Relaxed structures from a DFT study of Bi on Rh's site at the 1/2⟨110⟩ 60° dislocation in Rh (Fm-3m)

They can include metastable forms and reference structures, such as a clean host or a free molecule. Learned potentials proposed many of the starting structures, and made any amorphous part.

The defect in the dipole's cell (BiRh629), relaxed in PBEsol with the first 423 atoms held:
630
Lattice="40.6923 0 -0.6684 1.2043 26.2167 0.6924 0 0 8.0214" pbc="T T T"
Rh 19.523 1.009 -0.283
Rh 24.29 0.858 -0.246
Rh 25.884 3.016 -0.175
Rh 21.156 3.115 -0.21
Rh 22.783 5.244 -0.15
Rh 38.204 7.618 -0.202
Rh 30.61 3.037 -0.112
Rh 35.337 3.162 -0.056
Rh 27.461 5.187 -0.125
Rh 32.133 5.243 -0.098
Rh 36.815 5.379 -0.078
Rh 24.398 7.395 -0.107
Rh 29.011 7.377 -0.102
Rh 19.806 7.525 -0.113
Rh 33.62 7.463 -0.122
Rh 25.966 9.565 -0.075
Rh 21.406 9.667 -0.066
Rh 40.088 3.338 0.003
Rh 22.964 11.813 -0.026
Rh 23.121 18.385 0.141
Rh 2.021 7.829 0.24
Rh 22.22 22.829 0.285
Rh 23.88 24.935 0.37
Rh 0.868 5.543 0.703
Rh 2.701 1.299 0.774
Rh 7.524 1.367 0.937
Rh 4.237 3.482 0.891
Rh 17.13 1.117 1.041
Rh 12.33 1.321 1.006
Rh 9.119 3.534 1.036
Rh 40.47 7.722 1.049
Rh 21.91 0.917 1.071
Rh 23.523 3.05 1.142
Rh 18.78 3.206 1.115
Rh 13.991 3.427 1.091
Rh 5.761 5.64 1.101
Rh 28.246 3.013 1.191
Rh 25.124 5.201 1.198
Rh 29.797 5.202 1.227
Rh 20.435 5.313 1.179
Rh 34.471 5.305 1.249
Rh 15.682 5.508 1.171
Rh 10.679 5.668 1.161
Rh 22.096 7.448 1.227
Rh 26.704 7.371 1.234
Rh 31.317 7.41 1.23
Rh 35.918 7.533 1.186
Rh 17.535 7.624 1.223
Rh 13.092 7.872 1.235
Rh 32.972 3.09 1.255
Rh 37.709 3.246 1.306
Rh 39.172 5.462 1.281
Rh 8.712 7.89 1.279
Rh 23.683 9.601 1.267
Rh 28.251 9.561 1.252
Rh 19.139 9.757 1.275
Rh 14.644 9.988 1.295
Rh 10.167 10.113 1.344
Rh 25.233 11.763 1.299
Rh 20.701 11.896 1.32
Rh 16.198 12.118 1.341
Rh 4.257 7.856 1.431
Rh 5.706 10.07 1.444
Rh 7.198 12.293 1.428
Rh 11.697 12.292 1.371
Rh 22.263 14.033 1.359
Rh 17.765 14.255 1.383
Rh 13.247 14.443 1.402
Rh 8.709 14.504 1.432
Rh 19.325 16.389 1.43
Rh 14.805 16.59 1.442
Rh 2.382 25.305 1.436
Rh 2.685 12.212 1.54
Rh 4.172 14.444 1.496
Rh 5.676 16.668 1.478
Rh 10.244 16.691 1.451
Rh 20.916 18.511 1.486
Rh 16.405 18.732 1.489
Rh 7.199 18.879 1.478
Rh 11.812 18.861 1.483
Rh 22.987 20.644 1.546
Rh 18.137 20.854 1.539
Rh 4.077 21.012 1.474
Rh 13.427 21.012 1.526
Rh 8.749 21.069 1.501
Rh 5.6 23.218 1.488
Rh 7.151 25.407 1.544
Rh 1.209 9.975 1.613
Rh 19.818 22.943 1.608
Rh 15.054 23.141 1.586
Rh 10.326 23.24 1.551
Rh 11.919 25.398 1.622
Rh 21.478 25.03 1.687
Rh 16.687 25.248 1.658
Rh 0.304 1.219 2.051
Rh 1.797 3.434 2.077
Rh 5.11 1.342 2.204
Rh 9.931 1.367 2.315
Rh 6.673 3.512 2.323
Rh 3.327 5.594 2.303
Rh 24.29 0.858 2.428
Rh 19.523 1.009 2.391
Rh 14.732 1.227 2.363
Rh 16.392 3.313 2.441
Rh 11.568 3.517 2.406
Rh 25.884 3.016 2.499
Rh 21.156 3.115 2.464
Rh 22.783 5.244 2.524
Rh 27.461 5.187 2.549
Rh 18.073 5.403 2.511
Rh 13.223 5.612 2.504
Rh 8.193 5.663 2.482
Rh 38.204 7.618 2.472
Rh 30.61 3.037 2.562
Rh 35.337 3.162 2.617
Rh 32.133 5.243 2.576
Rh 36.815 5.379 2.596
Rh 24.398 7.395 2.567
Rh 29.011 7.377 2.572
Rh 19.806 7.525 2.561
Rh 33.62 7.463 2.552
Rh 15.296 7.746 2.563
Rh 10.905 7.923 2.589
Rh 25.966 9.565 2.599
Rh 21.406 9.667 2.608
Rh 16.886 9.868 2.619
Rh 22.964 11.813 2.648
Rh 40.088 3.338 2.677
Rh 6.492 7.859 2.666
Rh 7.936 10.096 2.723
Rh 12.404 10.082 2.652
Rh 18.446 12.002 2.666
Rh 13.949 12.223 2.691
Rh 9.446 12.31 2.731
Rh 20.013 14.139 2.709
Rh 15.511 14.36 2.73
Rh 4.946 12.263 2.812
Rh 6.442 14.485 2.795
Rh 10.978 14.492 2.751
Rh 21.568 16.268 2.755
Rh 17.072 16.499 2.775
Rh 7.96 16.694 2.798
Rh 12.528 16.655 2.783
Rh 23.121 18.385 2.815
Rh 18.676 18.633 2.826
Rh 4.893 18.845 2.82
Rh 14.114 18.809 2.823
Rh 9.506 18.885 2.816
Rh 6.413 21.054 2.822
Rh 3.238 23.165 2.794
Rh 4.764 25.371 2.82
Rh 2.021 7.829 2.913
Rh 3.464 10.04 2.855
Rh 20.527 20.749 2.879
Rh 15.775 20.943 2.871
Rh 11.086 21.055 2.852
Rh 17.43 23.051 2.935
Rh 7.963 23.243 2.859
Rh 12.687 23.206 2.908
Rh 9.538 25.418 2.928
Rh 22.22 22.829 2.959
Rh 23.88 24.935 3.044
Rh 19.08 25.14 3.009
Rh 14.3 25.339 2.979
Rh 2.701 1.299 3.447
Rh 0.868 5.543 3.376
Rh 7.524 1.367 3.611
Rh 4.237 3.482 3.565
Rh 21.91 0.917 3.744
Rh 17.13 1.117 3.714
Rh 12.33 1.321 3.679
Rh 9.119 3.534 3.71
Rh 40.47 7.722 3.722
Rh 23.523 3.05 3.816
Rh 18.78 3.206 3.788
Rh 13.991 3.427 3.765
Rh 15.682 5.508 3.845
Rh 5.761 5.64 3.775
Rh 10.679 5.668 3.835
Rh 28.247 3.013 3.864
Rh 32.972 3.09 3.929
Rh 25.124 5.201 3.871
Rh 29.797 5.202 3.901
Rh 20.435 5.313 3.852
Rh 34.471 5.305 3.923
Rh 22.096 7.448 3.901
Rh 26.704 7.371 3.908
Rh 31.317 7.41 3.904
Rh 35.918 7.533 3.86
Rh 17.535 7.624 3.897
Rh 13.092 7.872 3.909
Rh 23.683 9.601 3.941
Rh 28.251 9.561 3.926
Rh 19.139 9.757 3.949
Rh 37.709 3.246 3.98
Rh 39.172 5.462 3.955
Rh 8.712 7.89 3.953
Rh 14.644 9.988 3.969
Rh 10.167 10.113 4.018
Rh 25.233 11.763 3.972
Rh 20.7 11.896 3.994
Rh 16.198 12.118 4.015
Rh 11.697 12.292 4.044
Rh 22.263 14.033 4.033
Rh 4.257 7.856 4.105
Rh 5.706 10.07 4.117
Rh 7.198 12.293 4.102
Rh 17.765 14.255 4.057
Rh 13.247 14.443 4.076
Rh 8.709 14.504 4.106
Rh 19.325 16.389 4.104
Rh 14.805 16.59 4.116
Rh 10.244 16.691 4.125
Rh 4.077 21.012 4.148
Rh 2.382 25.305 4.11
Rh 2.685 12.212 4.213
Rh 4.172 14.444 4.17
Rh 5.676 16.668 4.152
Rh 20.916 18.511 4.16
Rh 16.405 18.732 4.162
Rh 7.199 18.879 4.152
Rh 11.812 18.861 4.156
Rh 22.987 20.644 4.22
Rh 18.137 20.854 4.213
Rh 13.427 21.012 4.2
Rh 8.749 21.069 4.175
Rh 5.6 23.218 4.161
Rh 10.326 23.24 4.225
Rh 7.151 25.407 4.217
Rh 1.209 9.975 4.286
Rh 19.818 22.943 4.282
Rh 15.054 23.141 4.26
Rh 16.687 25.248 4.332
Rh 11.919 25.398 4.295
Rh 21.478 25.03 4.36
Rh 0.304 1.219 4.725
Rh 1.797 3.434 4.751
Rh 5.11 1.342 4.877
Rh 14.732 1.227 5.036
Rh 9.931 1.367 4.989
Rh 6.672 3.512 4.996
Rh 3.327 5.594 4.977
Rh 24.29 0.858 5.102
Rh 19.523 1.009 5.065
Rh 21.156 3.115 5.138
Rh 16.392 3.313 5.115
Rh 11.568 3.517 5.079
Rh 38.204 7.618 5.146
Rh 25.884 3.016 5.173
Rh 30.61 3.037 5.236
Rh 22.783 5.244 5.198
Rh 27.461 5.187 5.223
Rh 32.133 5.243 5.25
Rh 18.073 5.403 5.184
Rh 13.223 5.612 5.177
Rh 8.193 5.663 5.156
Rh 24.398 7.395 5.241
Rh 29.011 7.377 5.246
Rh 19.806 7.525 5.234
Rh 33.62 7.463 5.226
Rh 15.296 7.746 5.237
Rh 35.337 3.162 5.291
Rh 40.088 3.338 5.35
Rh 36.815 5.379 5.27
Rh 6.492 7.859 5.34
Rh 10.905 7.923 5.263
Rh 25.966 9.565 5.272
Rh 21.406 9.667 5.282
Rh 16.886 9.868 5.293
Rh 12.404 10.082 5.325
Rh 22.964 11.813 5.321
Rh 18.446 12.002 5.34
Rh 7.936 10.096 5.397
Rh 13.949 12.223 5.365
Rh 9.446 12.31 5.404
Rh 20.013 14.139 5.382
Rh 15.511 14.36 5.403
Rh 10.978 14.492 5.425
Rh 21.568 16.268 5.429
Rh 17.072 16.499 5.448
Rh 3.464 10.04 5.529
Rh 4.946 12.263 5.486
Rh 6.442 14.485 5.469
Rh 7.96 16.694 5.472
Rh 12.528 16.655 5.456
Rh 23.121 18.385 5.488
Rh 18.676 18.633 5.5
Rh 4.893 18.845 5.494
Rh 14.114 18.809 5.497
Rh 9.506 18.885 5.49
Rh 15.775 20.943 5.544
Rh 6.413 21.054 5.496
Rh 11.086 21.055 5.526
Rh 3.238 23.165 5.468
Rh 7.963 23.243 5.533
Rh 4.764 25.371 5.494
Rh 2.021 7.829 5.587
Rh 20.527 20.749 5.552
Rh 22.22 22.829 5.633
Rh 17.43 23.051 5.608
Rh 12.687 23.206 5.582
Rh 9.538 25.418 5.602
Rh 23.88 24.935 5.718
Rh 19.08 25.14 5.682
Rh 14.3 25.339 5.653
Rh 0.868 5.543 6.05
Rh 2.701 1.299 6.121
Rh 4.237 3.482 6.239
Rh 7.524 1.367 6.284
Rh 21.91 0.917 6.418
Rh 17.13 1.117 6.388
Rh 12.33 1.321 6.353
Rh 13.991 3.427 6.438
Rh 9.119 3.534 6.383
Rh 5.761 5.64 6.449
Rh 40.47 7.722 6.396
Rh 23.523 3.05 6.489
Rh 28.247 3.013 6.538
Rh 18.78 3.206 6.462
Rh 25.124 5.201 6.545
Rh 20.435 5.313 6.526
Rh 15.682 5.508 6.518
Rh 10.679 5.668 6.509
Rh 35.918 7.533 6.533
Rh 32.972 3.09 6.603
Rh 29.797 5.202 6.575
Rh 34.471 5.305 6.596
Rh 39.172 5.462 6.629
Rh 22.096 7.448 6.574
Rh 26.704 7.371 6.581
Rh 31.317 7.41 6.577
Rh 17.535 7.624 6.571
Rh 8.712 7.89 6.627
Rh 13.092 7.872 6.583
Rh 23.683 9.601 6.614
Rh 28.251 9.561 6.599
Rh 19.139 9.757 6.622
Rh 14.644 9.988 6.643
Rh 25.233 11.763 6.646
Rh 37.709 3.246 6.654
Rh 10.167 10.113 6.691
Rh 20.701 11.896 6.667
Rh 16.198 12.118 6.689
Rh 11.697 12.292 6.718
Rh 22.263 14.033 6.706
Rh 17.765 14.255 6.731
Rh 4.257 7.856 6.778
Rh 5.706 10.071 6.791
Rh 7.198 12.293 6.775
Rh 4.172 14.444 6.843
Rh 13.247 14.443 6.75
Rh 8.709 14.504 6.78
Rh 19.325 16.389 6.778
Rh 14.805 16.59 6.79
Rh 5.676 16.668 6.826
Rh 10.244 16.691 6.799
Rh 20.916 18.511 6.834
Rh 16.405 18.732 6.836
Rh 7.199 18.879 6.826
Rh 11.812 18.861 6.83
Rh 4.077 21.012 6.821
Rh 8.749 21.069 6.848
Rh 5.6 23.218 6.835
Rh 2.382 25.305 6.784
Rh 2.685 12.212 6.887
Rh 22.987 20.644 6.893
Rh 18.137 20.854 6.886
Rh 13.427 21.012 6.874
Rh 15.054 23.141 6.934
Rh 10.326 23.24 6.898
Rh 7.151 25.407 6.891
Rh 1.209 9.975 6.96
Rh 19.818 22.943 6.956
Rh 21.478 25.03 7.035
Rh 16.687 25.248 7.006
Rh 11.919 25.398 6.969
Rh 0.304 1.219 7.398
Rh 1.797 3.434 7.424
Rh 5.11 1.342 7.551
Rh 14.732 1.227 7.71
Rh 9.931 1.367 7.662
Rh 6.672 3.512 7.67
Rh 3.327 5.594 7.651
Rh 16.392 3.313 7.788
Rh 11.568 3.517 7.753
Rh 8.193 5.663 7.829
Rh 18.073 5.403 7.858
Rh 13.223 5.612 7.851
Rh 15.296 7.746 7.911
Rh 10.905 7.924 7.936
Rh 6.492 7.859 8.014
Rh 16.886 9.868 7.967
Rh 12.404 10.082 7.999
Rh 18.446 12.002 8.014
Rh 13.949 12.223 8.038
Rh 7.936 10.096 8.07
Rh 9.446 12.31 8.078
Rh 20.013 14.139 8.057
Rh 15.511 14.36 8.078
Rh 6.442 14.485 8.143
Rh 10.978 14.492 8.1
Rh 21.568 16.268 8.102
Rh 17.072 16.499 8.123
Rh 7.96 16.694 8.146
Rh 12.528 16.655 8.131
Rh 3.238 23.165 8.142
Rh 3.464 10.04 8.202
Rh 4.946 12.263 8.16
Rh 18.676 18.633 8.174
Rh 4.893 18.845 8.168
Rh 14.114 18.809 8.171
Rh 9.506 18.885 8.164
Rh 20.527 20.749 8.227
Rh 15.775 20.943 8.219
Rh 6.413 21.054 8.171
Rh 11.086 21.055 8.2
Rh 7.963 23.243 8.207
Rh 4.764 25.371 8.168
Rh 17.43 23.051 8.283
Rh 12.687 23.206 8.256
Rh 14.3 25.339 8.327
Rh 9.538 25.418 8.276
Rh 19.08 25.14 8.357
Rh 39.642 9.874 -0.3
Rh 29.054 0.856 -0.174
Rh 35.099 9.695 -0.17
Rh 36.584 11.933 -0.232
Rh 33.528 14.026 -0.161
Rh 33.827 0.95 -0.063
Rh 30.533 9.584 -0.101
Rh 27.501 11.749 -0.055
Rh 32.038 11.803 -0.118
Rh 30.497 16.178 -0.057
Rh 38.601 1.126 0.006
Rh 24.513 13.963 0.007
Rh 29.01 13.958 -0.049
Rh 26.041 16.14 0.036
Rh 27.489 18.365 0.107
Rh 25.524 20.587 0.217
Rh 30.419 20.63 0.273
Rh 27.082 22.725 0.34
Rh 31.937 22.81 0.443
Rh 28.677 24.897 0.434
Rh 33.503 24.96 0.594
Rh 35.4 20.793 0.653
Rh 36.843 22.945 0.705
Rh 38.305 25.136 0.7
Rh 40.098 20.879 0.783
Rh 41.57 23.094 0.763
Rh 40.329 14.302 0.942
Rh 38.724 18.638 0.909
Rh 38.849 12.038 1.03
Rh 37.271 16.37 1.004
Rh 26.669 0.842 1.119
Rh 37.376 9.774 1.11
Rh 35.799 14.094 1.096
Rh 31.444 0.888 1.225
Rh 32.817 9.631 1.208
Rh 34.31 11.862 1.171
Rh 31.258 13.971 1.243
Rh 32.727 16.16 1.212
Bi 34.191 18.5 1.16
Rh 36.211 1.034 1.31
Rh 29.769 11.77 1.257
Rh 26.764 13.944 1.322
Rh 28.271 16.159 1.333
Rh 23.806 16.173 1.4
Rh 29.709 18.399 1.398
Rh 1.118 16.553 1.548
Rh 25.303 18.33 1.465
Rh 2.596 18.791 1.498
Rh 28.001 20.596 1.573
Rh 24.638 22.74 1.644
Rh 32.768 20.735 1.713
Rh 29.52 22.758 1.721
Rh 26.275 24.891 1.734
Rh 31.088 24.927 1.832
Rh 34.401 22.828 1.964
Rh 35.902 25.039 1.997
Rh 37.748 20.802 2.097
Rh 39.204 23.013 2.076
Rh 40.693 25.225 2.069
Rh 41.001 18.721 2.196
Rh 41.113 12.135 2.287
Rh 39.537 16.471 2.271
Rh 36.498 18.521 2.341
Rh 39.641 9.874 2.373
Rh 36.584 11.932 2.44
Rh 38.062 14.203 2.352
Rh 29.054 0.855 2.5
Rh 35.099 9.693 2.504
Rh 33.527 14.026 2.519
Rh 35.023 16.204 2.463
Rh 33.827 0.95 2.612
Rh 30.533 9.583 2.573
Rh 27.501 11.75 2.619
Rh 32.037 11.801 2.559
Rh 29.012 13.963 2.628
Rh 30.499 16.184 2.617
Rh 38.601 1.125 2.68
Rh 24.513 13.963 2.68
Rh 26.042 16.14 2.71
Rh 31.887 18.432 2.723
Rh 3.396 16.62 2.843
Rh 27.49 18.364 2.779
Rh 1.744 20.951 2.801
Rh 1.904 14.383 2.884
Rh 25.522 20.588 2.891
Rh 30.403 20.633 2.955
Rh 27.081 22.726 3.013
Rh 31.953 22.804 3.147
Rh 28.676 24.896 3.108
Rh 33.505 24.963 3.27
Rh 35.353 20.711 3.351
Rh 36.812 22.919 3.374
Rh 41.568 23.094 3.437
Rh 38.302 25.132 3.373
Rh 40.097 20.879 3.458
Rh 40.329 14.301 3.614
Rh 38.729 18.635 3.588
Rh 38.85 12.035 3.703
Rh 37.277 16.364 3.686
Rh 26.669 0.842 3.792
Rh 37.376 9.774 3.786
Rh 34.308 11.855 3.844
Rh 35.803 14.077 3.78
Rh 31.443 0.889 3.899
Rh 32.817 9.63 3.883
Rh 29.767 11.768 3.931
Rh 31.266 13.988 3.917
Rh 32.747 16.21 3.879
Rh 34.177 18.412 3.877
Rh 36.21 1.033 3.984
Rh 26.764 13.944 3.996
Rh 28.27 16.156 4.007
Rh 23.806 16.172 4.074
Rh 25.302 18.33 4.139
Rh 29.689 18.406 4.089
Rh 1.12 16.554 4.221
Rh 2.597 18.791 4.173
Rh 27.991 20.598 4.249
Rh 24.638 22.74 4.318
Rh 32.851 20.665 4.383
Rh 29.518 22.755 4.397
Rh 26.275 24.891 4.408
Rh 31.089 24.923 4.505
Rh 34.401 22.816 4.633
Rh 39.195 23.01 4.747
Rh 35.903 25.034 4.67
Rh 40.691 25.223 4.743
Rh 37.737 20.791 4.768
Rh 39.544 16.464 4.944
Rh 40.993 18.721 4.871
Rh 39.642 9.874 5.047
Rh 41.113 12.135 4.961
Rh 38.071 14.2 5.025
Rh 36.449 18.522 4.999
Rh 36.583 11.939 5.115
Rh 35.016 16.253 5.115
Rh 29.052 0.858 5.172
Rh 30.534 9.585 5.246
Rh 35.1 9.691 5.178
Rh 32.037 11.807 5.231
Rh 33.528 14.032 5.191
Rh 33.827 0.95 5.284
Rh 27.501 11.75 5.292
Rh 29.014 13.962 5.3
Rh 30.504 16.186 5.29
Rh 31.942 18.414 5.331
Rh 38.599 1.125 5.353
Rh 24.513 13.963 5.354
Rh 26.04 16.14 5.384
Rh 3.396 16.619 5.517
Rh 27.492 18.363 5.455
Rh 1.746 20.95 5.474
Rh 1.904 14.382 5.558
Rh 25.517 20.588 5.565
Rh 30.423 20.623 5.625
Rh 27.08 22.726 5.688
Rh 31.951 22.789 5.806
Rh 28.677 24.897 5.782
Rh 33.504 24.96 5.941
Rh 35.342 20.711 6.012
Rh 36.814 22.918 6.05
Rh 38.301 25.131 6.046
Rh 40.099 20.881 6.13
Rh 41.569 23.094 6.11
Rh 38.73 18.637 6.244
Rh 40.33 14.302 6.291
Rh 37.28 16.361 6.345
Rh 38.85 12.035 6.379
Rh 35.805 14.082 6.435
Rh 26.669 0.843 6.467
Rh 37.376 9.774 6.457
Rh 34.309 11.858 6.518
Rh 34.209 18.409 6.458
Rh 31.445 0.888 6.573
Rh 32.817 9.631 6.556
Rh 29.768 11.768 6.604
Rh 31.265 13.989 6.591
Rh 32.75 16.213 6.56
Rh 36.211 1.034 6.658
Rh 26.763 13.943 6.669
Rh 23.805 16.172 6.748
Rh 28.268 16.153 6.681
Rh 29.696 18.397 6.744
Rh 25.301 18.329 6.813
Rh 2.596 18.791 6.845
Rh 1.121 16.553 6.897
Rh 27.998 20.597 6.92
Rh 32.849 20.676 7.05
Rh 24.639 22.739 6.992
Rh 29.52 22.755 7.067
Rh 26.275 24.892 7.082
Rh 31.084 24.931 7.174
Rh 34.395 22.829 7.305
Rh 35.901 25.036 7.342
Rh 37.752 20.803 7.443
Rh 39.205 23.016 7.418
Rh 40.695 25.226 7.416
Rh 41 18.721 7.544
Rh 41.113 12.134 7.635
Rh 39.539 16.471 7.618
Rh 36.511 18.534 7.623
Rh 38.064 14.203 7.7
Rh 35.032 16.219 7.761
Rh 31.906 18.408 7.98
Rh 1.745 20.951 8.148
Rh 1.904 14.383 8.232
Rh 3.396 16.62 8.191
